Relaxed structures: amorphous SiO2/HfO2 with an oxide layer of 50% Ti and 50% Y

Each slab has the added oxide between SiO2 below and HfO2 above. Learned potentials melted, quenched and relaxed it. DFT then relaxed only its middle, for up to 12 steps.

A slab (Hf24O110Si24Ti4Y4), relaxed in r2SCAN:
166
Lattice="10.5 0 0 0 10.5 0 0 0 29" pbc="T T F"
O 4.412 6.795 5.28
O 7.144 5.593 5.381
O 6.762 8.245 5.42
O 9.366 8.758 5.428
O 7.743 0.365 5.614
O 1.712 7.989 5.61
O 1.966 5.513 5.816
Si 6.051 6.814 5.795
O 9.973 4.476 5.863
Si 2.872 6.86 6.001
Si 7.913 9.271 6.009
O 7.751 3.126 6.159
Si 8.308 4.665 6.185
Si 0.274 8.526 6.248
O 5.55 1.588 6.29
Si 7.18 1.645 6.489
Si 0.908 4.649 6.722
O 0.64 10.018 6.739
O 3.124 0.401 6.84
O 1.903 3.441 7.245
Si 4.538 0.977 7.408
O 5.881 6.712 7.407
O 10.245 7.582 7.448
O 8.402 5.485 7.582
O 3.268 7.054 7.578
Si 1.796 0.036 7.71
O 7.734 9.245 7.657
O 4.245 4.676 7.783
O 7.498 1.3 8.067
O 0.429 5.288 8.154
Si 4.544 6.226 8.165
Si 9.655 6.299 8.233
Si 3.195 3.532 8.257
O 5.365 10.351 8.258
O 4.045 2.17 8.366
O 1.057 1.199 8.605
Si 6.973 10.341 8.616
O 2.264 9.379 8.756
O 9.146 6.746 9.67
O 2.77 3.999 9.769
O 4.514 6.35 9.76
Si 0.622 1.376 10.124
O 7.246 9.835 10.094
O 9.585 0.988 10.356
Si 2.519 9.61 10.406
O 6.778 5.6 10.585
O 0.667 2.89 10.653
O 1.692 0.446 10.905
Si 8.147 6.373 10.858
O 4.06 9.837 10.87
Si 1.829 3.898 11.075
Si 5.246 5.844 11.105
O 1.962 8.431 11.355
O 1.147 5.298 11.553
Si 7.512 9.275 11.588
O 7.407 1.731 11.739
O 7.785 7.699 11.667
Si 8.892 1.1 11.824
O 4.848 4.431 11.841
O 8.981 5.475 11.91
O 4.943 6.974 12.191
O 8.756 10.034 12.262
O 2.613 3.279 12.391
Si 4.713 10.038 12.366
Si 10.466 5.914 12.483
O 10.477 7.537 12.548
O 6.219 9.484 12.465
O 4.829 1.103 12.714
O 9.812 1.891 12.888
Si 1.321 8.429 12.872
Si 3.891 4.032 13.117
Ti 6.374 2.103 13.221
O 3.988 9.132 13.505
O 1.257 9.89 13.578
O 7.484 3.621 13.662
O 3.285 5.333 13.862
Ti 4.148 7.098 13.88
O 10.265 5.366 13.968
O 2.125 7.495 13.966
Ti 0.927 1.461 14.101
O 4.753 3.139 14.181
Y 7.872 5.704 14.246
O 7.246 1.234 14.521
O 5.716 6.303 14.621
Hf 8.933 2.674 14.829
O 0.51 3.085 14.797
O 10.123 0.794 15.143
O 2.479 1.281 15.115
Y 1.421 5.48 15.433
Y 2.837 9.543 15.395
O 3.978 7.676 15.736
O 4.755 0.287 15.929
O 8.46 4.388 15.945
O 7.711 7.135 15.906
Hf 4.081 2.164 15.988
O 0.109 7.219 15.985
O 2.97 3.883 16.317
Y 6.852 0.299 16.619
Hf 5.713 7.05 16.602
O 8.505 1.99 16.723
Ti 9.181 7.713 16.83
O 8.781 9.546 16.769
Hf 10.146 0.473 17.128
O 1.166 9.627 17.339
O 6.004 2.399 17.409
O 6.178 8.845 17.467
O 6.348 5.305 17.6
Hf 7.662 3.72 17.665
O 1.143 5.213 17.7
O 0.759 2.154 17.818
O 3.548 1.866 18.015
Hf 2.277 3.542 18.168
O 4.495 6.964 18.323
O 9.209 6.832 18.445
O 9.13 0.767 18.859
O 9.164 3.922 19.001
O 3.51 9.398 19.018
Hf 1.644 9.21 19.23
Hf 5.095 2.203 19.301
O 3.917 4.046 19.328
Hf 0.037 5.681 19.294
Hf 5.36 8.899 19.304
Hf 5.327 5.545 19.4
Hf 10.208 2.199 19.542
O 5.987 0.369 19.632
O 6.477 3.716 19.754
O 1.138 3.831 19.924
O 1.218 7.299 19.851
O 1.176 0.478 19.952
O 6.376 7.266 19.993
O 10.437 2.09 21.53
O 10.435 5.588 21.53
O 10.435 9.089 21.53
O 5.183 2.091 21.554
O 5.182 5.59 21.553
O 5.182 9.09 21.554
O 2.465 2.083 21.739
O 7.71 2.092 21.738
O 2.463 5.585 21.737
O 7.709 5.59 21.738
O 2.464 9.085 21.74
O 7.707 9.091 21.74
Hf 1.35 0.334 22.018
Hf 6.594 0.341 22.035
Hf 1.35 3.834 22.015
Hf 6.594 3.84 22.036
Hf 1.349 7.335 22.015
Hf 6.594 7.339 22.036
Hf 3.93 2.084 23.137
Hf 9.187 2.089 23.118
Hf 3.929 5.584 23.135
Hf 9.187 5.588 23.118
Hf 3.93 9.084 23.137
Hf 9.186 9.089 23.118
O 5.225 0.338 23.51
O 10.477 0.339 23.486
O 5.225 3.838 23.512
O 10.48 3.836 23.486
O 5.225 7.336 23.511
O 10.479 7.339 23.485
O 2.781 0.334 23.558
O 8.039 0.342 23.553
O 2.782 3.834 23.553
O 8.04 3.841 23.554
O 2.782 7.334 23.554
O 8.04 7.339 23.552

A slab (Hf24O110Si24Ti4Y4), relaxed in r2SCAN:
166
Lattice="10.5 0 0 0 10.5 0 0 0 29" pbc="T T F"
O 4.008 6.889 5.171
O 0.987 2.714 5.309
O 1.86 5.415 5.297
O 1.375 8.033 5.355
O 0.278 0.039 5.502
O 5.607 4.732 5.541
O 6.736 7.254 5.556
O 9.162 8.438 5.709
Si 2.464 6.873 5.768
O 5.872 1.86 5.892
Si 0.933 4.253 5.931
Si 5.41 6.345 5.865
O 9.908 4.815 6.036
Si 0.179 8.973 6.008
Si 1.073 1.298 6.161
O 6.916 9.828 6.155
Si 7.649 8.38 6.347
O 2.594 0.757 6.382
Si 6.163 3.413 6.359
O 7.766 3.491 6.377
Si 6.219 0.589 6.889
Si 8.824 4.387 7.177
O 2.664 7.051 7.388
O 1.383 4.031 7.46
O 5.21 6.527 7.464
O 4.829 0.07 7.585
O 0.377 8.959 7.606
O 0.527 1.597 7.691
Si 3.307 0.58 7.837
O 5.564 3.476 7.859
O 8.032 5.595 7.857
O 7.292 1.156 8.001
O 7.77 8.082 7.957
Si 3.836 6.4 8.315
Si 0.557 3.048 8.439
O 9.531 3.603 8.417
O 3.46 4.846 8.438
O 3.392 2.081 8.459
Si 4.21 3.451 8.723
O 2.446 10.055 8.799
Si 7.876 6.79 8.91
Si 0.761 9.65 8.996
O 9.867 0.081 9.315
Si 8.315 0.763 9.394
O 9.242 6.935 9.705
O 4.085 7.085 9.751
O 1.23 3.107 9.876
O 6.661 6.52 9.942
O 0.825 8.494 10.138
O 4.558 3.453 10.294
O 7.485 10.17 10.284
O 8.541 2.099 10.361
O 0.965 5.787 10.373
Si 0.049 7.128 10.603
Si 5.32 6.851 10.801
Si 1.112 4.297 10.981
Si 8.875 2.933 11.745
Si 4.125 4.146 11.678
O 5.616 8.18 11.67
O 10.29 3.834 11.805
O 2.491 4.254 11.832
O 4.858 5.607 11.77
Ti 6.591 9.754 11.82
O 5.457 0.64 12.048
O 10.098 7.254 12.124
O 7.724 3.848 12.339
O 4.597 3.145 12.84
O 9.2 1.781 12.889
O 0.734 10.455 12.971
O 7.696 9.606 13.249
Si 5.077 1.648 13.283
Y 9.824 8.803 13.431
Si 10.418 1.145 13.725
O 6.458 1.933 14.082
O 3.978 0.915 14.181
O 1.027 2.201 14.242
Y 7.287 4.008 14.441
O 2.221 5.614 14.375
O 1.138 8.156 14.483
Y 2.375 10.146 14.608
Hf 0.901 4.103 14.806
O 9.73 0.294 14.943
O 9.558 4.438 14.916
Si 2.161 7.077 15.091
O 3.579 7.964 15.139
Y 7.617 0.642 15.347
O 5.139 4.494 15.305
O 6.134 9.725 16.014
Ti 5.179 8.269 16.162
O 7.466 2.723 16.266
O 6.319 6.929 16.302
Ti 3.916 4.483 16.471
O 1.894 3.715 16.569
O 1.703 6.64 16.585
O 2.039 10.107 16.683
O 4.586 3.342 17.748
O 4.37 5.751 17.788
O 7.924 0.753 17.924
Hf 6.635 2.709 17.997
O 4.959 8.42 18.048
O 10.237 8.258 18.103
O 5.447 0.979 18.241
O 10.119 4.744 18.163
O 0.288 1.274 18.282
O 7.06 4.727 18.312
Hf 0.864 6.476 18.349
Hf 6.323 6.591 18.337
O 7.476 8.364 18.28
Hf 1.178 9.799 18.343
Hf 1.077 3.197 18.452
Ti 6.676 10.011 18.643
O 2.125 7.903 19.044
O 2.09 5.022 19.132
O 2.71 2.663 19.458
Hf 3.986 4.564 19.517
O 2.804 10.238 19.504
Hf 9.205 1.172 19.635
O 7.947 2.794 19.596
Hf 4.107 1.269 19.706
Hf 8.788 4.705 19.694
Hf 8.975 8.233 19.723
Hf 3.864 8.405 19.735
O 7.801 6.508 19.869
O 4.959 6.503 20.08
O 10.404 9.94 20.146
O 7.866 10.058 20.075
O 5.224 3.004 20.193
O 10.373 3.031 20.159
O 10.301 6.522 20.163
O 5.26 9.932 20.194
O 3.98 1.23 21.818
O 9.23 1.233 21.806
O 3.979 4.729 21.818
O 9.233 4.735 21.803
O 3.976 8.237 21.818
O 9.23 8.244 21.804
O 1.262 1.234 22.009
O 6.508 1.231 22.012
O 1.262 4.732 22.006
O 6.508 4.734 22.004
O 1.259 8.236 22.011
O 6.505 8.234 22.005
Hf 0.147 2.982 22.289
Hf 5.394 2.982 22.298
Hf 0.149 6.483 22.287
Hf 5.393 6.483 22.299
Hf 0.145 9.986 22.291
Hf 5.391 9.983 22.301
Hf 2.731 1.231 23.404
Hf 7.985 1.232 23.394
Hf 2.73 4.729 23.402
Hf 7.984 4.734 23.388
Hf 2.729 8.233 23.404
Hf 7.983 8.235 23.39
O 1.583 2.983 23.825
O 4.028 2.979 23.774
O 6.838 2.987 23.819
O 9.278 2.985 23.759
O 1.586 6.481 23.82
O 4.028 6.482 23.774
O 6.839 6.485 23.818
O 9.281 6.486 23.756
O 1.584 9.984 23.825
O 4.027 9.982 23.779
O 6.837 9.981 23.823
O 9.279 9.986 23.767

A slab (Hf24O110Si24Ti4Y4), relaxed in r2SCAN:
166
Lattice="10.5 0 0 0 10.5 0 0 0 29" pbc="T T F"
O 7.545 0.778 5.184
O 10.329 0.141 5.3
O 1.851 8.677 5.412
O 4.796 1.503 5.528
O 2.401 5.958 5.63
O 2.276 0.732 5.678
O 6.737 3.185 5.696
Si 8.825 0.057 5.913
Si 6.364 1.635 5.941
O 4.416 7.71 5.913
O 8.548 8.969 5.907
Si 1.202 10.078 6.005
O 6.147 5.694 6.108
Si 2.773 7.508 6.065
O 2.776 3.269 6.188
Si 3.366 1.736 6.295
O 0.393 4.509 6.644
Si 2.027 4.667 6.598
Si 6.69 4.343 6.809
O 9.346 6.672 6.849
Si 5.548 6.995 6.87
Si 8.456 7.984 7.173
O 8.913 0.657 7.445
O 8.212 4.478 7.351
O 6.854 7.806 7.381
O 6.475 1.238 7.523
Si 9.656 5.201 7.46
O 0.888 9.844 7.596
O 2.497 7.604 7.665
O 3.584 1.217 7.811
O 5.593 3.934 7.951
O 2.55 5.073 8.086
O 4.798 6.534 8.23
Si 7.773 1.135 8.507
O 9.142 8.653 8.478
Si 3.217 6.475 8.576
Si 0.05 9.358 8.898
O 10.115 5.268 9.007
O 7.742 2.626 9.179
Si 6.269 3.349 9.332
Si 3.931 1.4 9.382
O 7.46 0.027 9.607
O 0.94 8.335 9.742
O 10.286 0.117 9.916
O 5.207 2.278 9.88
O 2.674 2.273 9.971
O 2.916 6.684 10.137
O 4.162 10.444 10.07
O 6.4 4.648 10.228
Si 10.164 5.074 10.628
Y 6.333 9.138 10.669
O 0.599 3.76 10.912
O 7.021 7.143 10.943
Si 1.601 7.382 10.871
Si 1.847 2.803 11.253
O 8.701 5.064 11.336
Si 7.124 5.592 11.331
O 0.504 6.284 11.284
Si 10.218 0.59 11.466
O 1.155 1.371 11.735
O 9.022 1.655 11.766
Y 3.1 10.044 11.973
O 2.125 8.219 12.098
O 2.896 3.349 12.416
O 5.077 9.103 12.517
O 9.976 9.865 12.499
O 6.957 0.255 12.633
O 6.183 5.197 12.639
Si 8.029 1.459 13.031
Ti 4.514 4.586 13.14
O 4.494 0.905 13.475
Si 5.619 10.276 13.504
O 7.342 2.773 13.616
O 2.013 0.162 13.721
O 3.761 6.101 13.804
O 8.221 8.182 14.249
Ti 9.443 9.533 14.284
O 8.811 0.896 14.368
Y 2.922 2.127 14.467
O 4.63 3.621 14.57
Si 1.916 9.71 14.993
O 5.984 9.814 15.02
O 0.494 8.976 15.062
O 1.215 3.228 15.179
O 3.089 8.594 15.162
Ti 3.641 6.886 15.415
Y 7.752 2.901 15.672
Hf 7.079 8.369 15.836
O 9.329 4.491 16.021
O 5.542 6.816 15.954
O 2.155 0.42 16.088
O 2.244 5.925 16.132
O 8.755 9.648 16.217
Si 0.119 3.485 16.253
O 9.867 2.09 16.78
O 7.235 1.566 17.521
O 7.608 6.928 17.481
O 7.136 4.287 17.565
Hf 9.081 0.353 17.746
O 3.965 1.707 17.741
O 0.659 4.195 17.666
O 3.786 6.949 17.711
O 6.862 9.42 17.692
O 3.909 4.517 17.759
Hf 5.587 5.77 17.842
O 0.37 6.794 17.756
Hf 9.193 5.729 17.891
Ti 2.212 5.828 17.942
O 3.956 9.649 17.85
Hf 2.327 0.358 18.045
O 0.433 9.95 17.967
Hf 5.56 0.462 18.187
O 1.929 1.952 19.223
Hf 7.322 3.057 19.212
Hf 3.856 3.181 19.215
Hf 0.371 8.301 19.226
O 9.145 1.959 19.325
O 5.68 7.139 19.346
Hf 3.873 8.264 19.302
Hf 7.399 8.273 19.281
Hf 0.316 3.095 19.363
O 2.099 7.181 19.427
O 9.124 7.186 19.483
O 5.661 1.941 19.578
O 9.11 4.515 19.561
O 8.932 9.747 19.557
O 2.126 4.482 19.709
O 5.638 4.47 19.681
O 2.195 9.66 19.754
O 5.613 9.712 19.805
O 0.36 3.339 21.376
O 3.862 3.339 21.373
O 7.364 3.341 21.371
O 0.354 8.59 21.369
O 3.863 8.589 21.369
O 7.373 8.591 21.369
O 0.361 0.618 21.563
O 3.862 0.614 21.564
O 7.364 0.617 21.56
O 0.359 5.865 21.565
O 3.86 5.864 21.565
O 7.361 5.867 21.56
Hf 2.108 4.75 21.858
Hf 9.109 4.748 21.856
Hf 5.612 4.75 21.855
Hf 2.109 10.003 21.852
Hf 5.614 10.002 21.85
Hf 9.112 9.998 21.854
Hf 0.361 2.083 22.958
Hf 3.862 2.086 22.955
Hf 7.364 2.084 22.954
Hf 0.358 7.337 22.953
Hf 3.861 7.336 22.952
Hf 7.363 7.336 22.951
O 2.111 3.379 23.331
O 5.613 3.378 23.326
O 9.107 3.376 23.33
O 2.107 8.63 23.32
O 5.614 8.629 23.32
O 9.112 8.628 23.331
O 2.111 0.937 23.379
O 5.613 0.937 23.378
O 9.111 0.933 23.381
O 2.11 6.19 23.38
O 5.612 6.189 23.379
O 9.108 6.185 23.381

A slab (Hf24O110Si24Ti4Y4), relaxed in r2SCAN:
166
Lattice="10.5 0 0 0 10.5 0 0 0 29" pbc="T T F"
O 6.318 6.711 5.349
O 3.939 5.173 5.372
O 8.316 8.392 5.527
O 1.421 1.264 5.603
O 9.181 1.003 5.669
O 1.202 4.577 5.667
O 3.978 0.631 5.803
O 5.67 9.144 5.835
O 0.269 9.429 5.803
O 8.992 4.563 5.865
O 10.44 6.802 5.875
O 6.534 1.057 6.028
Si 5.37 5.598 6.04
Si 6.825 8.054 6.11
Si 0.126 0.5 6.186
O 6.305 4.277 6.197
Si 9.786 8.22 6.234
Si 2.709 4.539 6.259
Si 10.389 5.257 6.348
Si 5.329 0.082 6.478
Si 2.78 1.459 6.472
O 3.137 3.019 6.557
Si 7.97 1.132 6.75
Si 7.769 4.099 6.855
O 8.038 2.604 7.385
O 4.993 6.322 7.441
O 2.613 5.385 7.644
O 7.034 8.044 7.739
O 0.086 0.824 7.799
O 9.595 8.329 7.849
O 8.042 10.459 7.862
O 2.591 0.856 7.973
O 10.423 5.112 7.982
O 5.168 0.045 8.101
O 7.86 4.992 8.205
Si 8.206 8.943 8.428
Si 3.793 6.082 8.484
Si 1.27 0.757 8.9
Si 9.235 4.966 9.074
O 3.554 7.459 9.363
Si 4.952 0.706 9.526
O 4.513 2.274 9.523
O 4.142 4.928 9.63
O 1.122 2.155 9.722
O 9.433 3.632 9.93
O 1.099 10.035 9.947
O 9.04 6.247 9.974
O 8.329 8.809 10.025
O 3.953 10.083 10.139
O 6.313 0.736 10.43
Si 4.523 3.613 10.479
Si 3.787 8.533 10.588
Si 10.469 2.675 10.76
Si 8.854 7.514 10.89
O 5.969 3.918 11.208
O 5.137 8.181 11.433
O 9.706 1.469 11.467
Si 1.488 9.955 11.543
O 2.505 8.641 11.605
O 3.559 3.181 11.737
O 10.233 7.605 11.676
O 2.248 0.842 11.874
O 0.626 3.625 11.917
O 7.591 7.325 11.919
Si 6.288 0.806 12.042
Si 6.417 8.334 12.408
O 4.769 0.942 12.542
Si 3.36 1.773 12.538
O 6.981 9.9 12.534
O 8.478 4.842 12.614
Ti 6.985 3.875 12.71
O 0.383 9.763 12.718
O 7.177 1.952 12.784
Y 9.182 0.739 13.405
Ti 0.309 7.814 13.442
Hf 10.333 4.334 13.539
O 1.128 6.079 13.718
O 6.202 7.85 13.905
O 2.975 1.971 14.071
O 6.309 4.925 14.076
O 9.168 7.611 14.135
O 9.498 2.674 14.316
Ti 7.83 6.315 14.345
O 1.258 8.553 14.883
O 8.961 5.196 15.094
O 1.049 3.942 15.218
Ti 2.431 5.72 15.168
O 4.01 6.7 15.383
O 3.564 4.218 15.517
O 9.181 10.26 15.507
Hf 2.354 2.482 15.801
O 6.041 0.222 15.862
Y 5.461 8.487 15.859
O 6.018 2.976 15.982
O 1.211 0.911 16.125
Hf 5.409 4.941 16.077
O 6.926 6.685 16.057
Hf 0.437 9.601 16.257
Y 9.649 3.502 16.507
Si 5.559 1.577 16.631
O 1.612 6.188 16.649
O 3.93 1.722 16.982
Y 8.007 0.004 17.368
O 9.38 8.505 17.622
O 9.359 1.66 17.697
O 4.139 5.484 17.732
O 4.19 8.466 17.666
O 6.614 4.904 17.849
O 9.297 5.337 17.753
O 6.762 8.72 17.866
O 1.479 8.856 17.926
Hf 7.908 6.791 18.015
Hf 2.773 7.071 18.004
O 0.827 3.568 18.087
O 6.066 1.317 18.168
O 2.083 1.382 19.041
Hf 4.032 1.548 19.098
Hf 0.072 5.057 19.248
Hf 0.147 1.767 19.252
Hf 5.303 5.178 19.327
Hf 0.065 8.469 19.31
Hf 5.349 8.532 19.331
O 1.352 6.688 19.372
O 6.598 6.827 19.531
O 9.765 10.345 19.709
O 4.293 3.417 19.794
O 4.081 6.928 19.809
O 9.303 6.885 19.771
O 9.585 3.39 19.928
O 4.329 10.229 19.856
O 0.185 1.599 21.479
O 5.436 1.599 21.481
O 0.186 5.108 21.477
O 5.436 5.104 21.48
O 0.188 8.606 21.478
O 5.437 8.605 21.48
O 2.909 1.609 21.674
O 8.158 1.61 21.674
O 2.909 5.108 21.675
O 8.157 5.109 21.673
O 2.909 8.608 21.674
O 8.16 8.607 21.674
Hf 4.023 3.359 21.967
Hf 9.272 3.36 21.963
Hf 4.024 6.859 21.964
Hf 9.274 6.858 21.961
Hf 4.024 10.358 21.963
Hf 9.274 10.358 21.962
Hf 1.438 1.605 23.063
Hf 6.689 1.606 23.065
Hf 1.437 5.107 23.063
Hf 6.689 5.107 23.065
Hf 1.438 8.607 23.063
Hf 6.69 8.607 23.064
O 0.145 3.359 23.433
O 5.395 3.357 23.438
O 0.145 6.86 23.435
O 5.395 6.861 23.436
O 0.145 10.358 23.435
O 5.396 10.359 23.436
O 2.586 3.357 23.491
O 7.836 3.359 23.49
O 2.586 6.857 23.488
O 7.837 6.856 23.489
O 2.585 10.357 23.487
O 7.837 10.357 23.487

A slab (Hf24O110Si24Ti4Y4), relaxed in r2SCAN:
166
Lattice="10.5 0 0 0 10.5 0 0 0 29" pbc="T T F"
O 1.486 5.811 5.1
O 1.448 0.438 5.393
O 2.027 2.975 5.356
O 0.643 8.482 5.456
O 9.312 0.175 5.774
O 3.98 1.221 5.771
Si 1.259 4.335 5.813
O 6.756 0.891 5.936
O 10.128 4.132 5.853
Si 1.515 7.2 6.009
O 5.111 9.277 6.017
Si 0.287 9.986 6.016
Si 2.407 1.551 6.089
O 3.102 7.544 6.223
Si 5.26 0.381 6.342
Si 8.188 0.898 6.748
Si 4.492 8.036 6.901
O 7.865 5.227 7.029
O 8.543 2.497 7.075
Si 9.067 4.085 7.108
O 5.612 6.841 7.096
O 1.867 4.511 7.316
O 0.76 6.857 7.415
O 0.387 9.993 7.639
O 2.063 1.444 7.72
O 5.217 0.581 7.942
Si 6.961 6.324 7.895
O 8.077 10.421 8.094
Si 0.943 5.465 8.236
O 7.754 7.709 8.328
O 10.018 4.666 8.359
O 4.125 8.691 8.357
Si 0.948 0.635 8.64
Si 7.717 9.171 9.04
Si 4.861 9.972 9.05
O 6.518 5.561 9.237
O 6.227 9.296 9.553
O 1.502 5.673 9.748
O 1.904 10.28 9.69
O 0.077 1.29 9.851
O 10.044 7.236 10.447
O 8.602 9.25 10.398
O 4.444 0.122 10.509
Si 6.504 5.777 10.838
Si 1.181 0.566 10.91
Si 0.881 6.537 10.971
O 7.525 6.966 11.264
Si 8.821 7.91 11.276
O 2.161 1.749 11.42
O 5.047 6.042 11.417
O 7.133 4.401 11.48
O 1.996 7.619 11.454
O 0.722 10.009 12.041
Si 4.6 10.372 12.117
O 0.365 5.714 12.277
O 0.181 3.142 12.386
Si 1.846 8.878 12.507
Si 1.78 2.772 12.578
O 3.184 9.747 12.592
O 5.68 9.283 12.663
O 9.246 8.174 12.816
O 2.601 4.128 12.859
O 4.914 1.222 13.032
Si 7.231 4.035 13.039
Si 10.286 4.513 13.154
Y 4.092 5.74 13.217
O 7.221 2.436 13.286
O 8.708 4.583 13.584
O 6.013 4.735 13.86
O 1.515 8.15 13.872
O 1.9 2.048 14.032
Si 6.106 1.584 14.13
Si 9.038 8.04 14.419
O 4.459 7.584 14.521
Ti 5.977 8.944 14.468
O 6.668 0.181 14.716
O 0.46 4.451 14.658
O 7.448 7.973 14.662
Ti 2.131 3.574 15.073
O 9.728 6.729 15.129
O 3.789 4.373 15.225
O 9.807 9.26 15.218
O 5.777 2.508 15.452
Hf 1.017 7.771 15.737
Ti 5.566 4.365 15.889
Y 10.059 0.886 15.996
O 8.96 2.71 15.996
Hf 9.225 4.628 16.112
O 7.269 5.241 16.116
O 2.268 6.314 16.186
Ti 4.121 7.649 16.335
O 1.425 2.552 16.368
O 5.547 8.904 16.425
O 2.456 9.036 16.377
O 5.116 6.233 16.903
O 0.155 4.798 17.546
O 8.492 0.381 17.561
O 5.615 3.908 17.713
O 0.718 0.457 17.827
O 8.362 7.46 17.837
O 0.597 7.702 17.828
Hf 7.222 9.256 17.924
Y 7.115 2.246 18.107
O 2.856 4.068 18.138
O 8.256 4.281 18.099
O 3.208 0.626 18.177
Hf 1.784 5.857 18.248
Hf 6.938 5.952 18.186
O 3.186 7.553 18.232
Hf 1.921 2.221 18.281
Hf 2.001 9.358 18.394
O 6.057 0.206 18.616
O 6.081 7.899 18.879
O 0.379 2.616 19.42
Y 9.726 0.569 19.538
Hf 4.394 4.02 19.54
Hf 9.694 7.611 19.512
Hf 9.624 4.226 19.577
Hf 4.493 0.721 19.699
O 5.598 5.618 19.722
O 5.581 2.423 19.764
O 0.389 5.912 19.793
Hf 4.44 7.353 19.759
O 0.533 9.207 19.826
O 8.31 9.255 19.851
O 8.359 2.405 19.993
O 8.299 5.945 20.031
O 3.424 9.32 20.05
O 3.071 2.324 20.091
O 3.064 5.779 20.063
O 4.237 0.588 21.738
O 9.483 0.598 21.726
O 4.241 4.091 21.735
O 9.485 4.095 21.729
O 4.241 7.583 21.741
O 9.488 7.592 21.73
O 1.71 0.583 21.922
O 6.956 0.598 21.929
O 1.71 4.083 21.923
O 6.958 4.1 21.934
O 1.714 7.582 21.928
O 6.959 7.595 21.933
Hf 2.826 2.335 22.215
Hf 8.072 2.348 22.214
Hf 2.828 5.831 22.218
Hf 8.074 5.847 22.218
Hf 2.827 9.334 22.22
Hf 8.071 9.347 22.213
Hf 0.236 0.586 23.31
Hf 5.488 0.593 23.323
Hf 0.238 4.084 23.313
Hf 5.487 4.093 23.325
Hf 0.239 7.584 23.314
Hf 5.489 7.591 23.327
O 1.386 2.332 23.736
O 4.194 2.343 23.692
O 6.636 2.345 23.745
O 9.444 2.343 23.686
O 1.383 5.831 23.737
O 4.191 5.835 23.7
O 9.442 5.841 23.692
O 1.381 9.333 23.737
O 4.19 9.34 23.699
O 6.633 9.345 23.742
O 9.441 9.347 23.684
O 6.636 5.847 23.751
